Monoclinic RbCuTe3 from first principles

The starting structure is a guess, made by putting other elements into a known structure and scaling its cell.

We optimised the atoms and lattice with plane-wave r2SCAN in our DFT code, keeping the symmetry. For comparison we relaxed it with PBEsol (our DFT code) and the machine-learned potential PET-OMAD-S.

Computing times, on virtual CPUs of a shared Intel Xeon server
Method | k-points | One run
r2SCAN (our DFT code) | 5×5×4 | 90 s on 2 CPUs
r2SCAN (VASP) | 5×5×4 | not given
PBEsol (our DFT code) | 5×5×4 | 1.8 min on 1 CPU
r2SCAN+SOC (our DFT code) | 5×5×4 | 96 s on 4 CPUs
HSE06 (our DFT code) | 5×5×4 | 2.1 min on 8 CPUs
PET-OMAD-S | n/a | under 1 s on 1 CPU
One run is the wall time to compute the 10-atom cell from scratch, at fixed geometry with those k-points, plus any analysis of its bands, orbitals and charges, which differs between methods.

The density of states is a broadened average over interpolated bands, and can be 20% or more from the value at the Fermi level itself.

Property | r2SCAN | PBEsol | PET-OMAD-S
Formation energy (eV/atom) | −0.443 | −0.343 | −0.330
Volume per atom (Å³) | 33.01 | 31.56 | 31.09
Bulk modulus (GPa) | n/a | 27 | n/a
Density of states at E_F (states/eV per atom) | 0.26 | 0.29 | n/a
Shear modulus (GPa) | n/a | 6 | n/a
Debye temperature from elasticity (K) | n/a | 107 | n/a
Highest phonon at Γ (cm⁻¹) | n/a | 189 | 181

It has no band gap in r2SCAN, and the states at the Fermi level are mainly Te p. It has none in HSE06 either. With 7×7×5 k-points in place of 5×5×4, r2SCAN gives a density of states at E_F of 0.30 states/eV per atom.

At 0 K, PBEsol finds no imaginary vibration at the zone centre, though PET-OMAD-S finds almost no stiffness against one strain.

data_RbCuTe3
_symmetry_space_group_name_H-M 'C2/c'
_symmetry_Int_Tables_number 15
_cell_length_a 8.014
_cell_length_b 10.698
_cell_length_c 7.916
_cell_angle_alpha 90
_cell_angle_beta 103.4
_cell_angle_gamma 90
loop_
_atom_site_label
_atom_site_fract_x
_atom_site_fract_y
_atom_site_fract_z
Cu1 0 0.5664 0.25
Rb1 0 0.21 0.25
Te1 0 0.1794 0.75
Te2 0.1993 0.4649 0.0601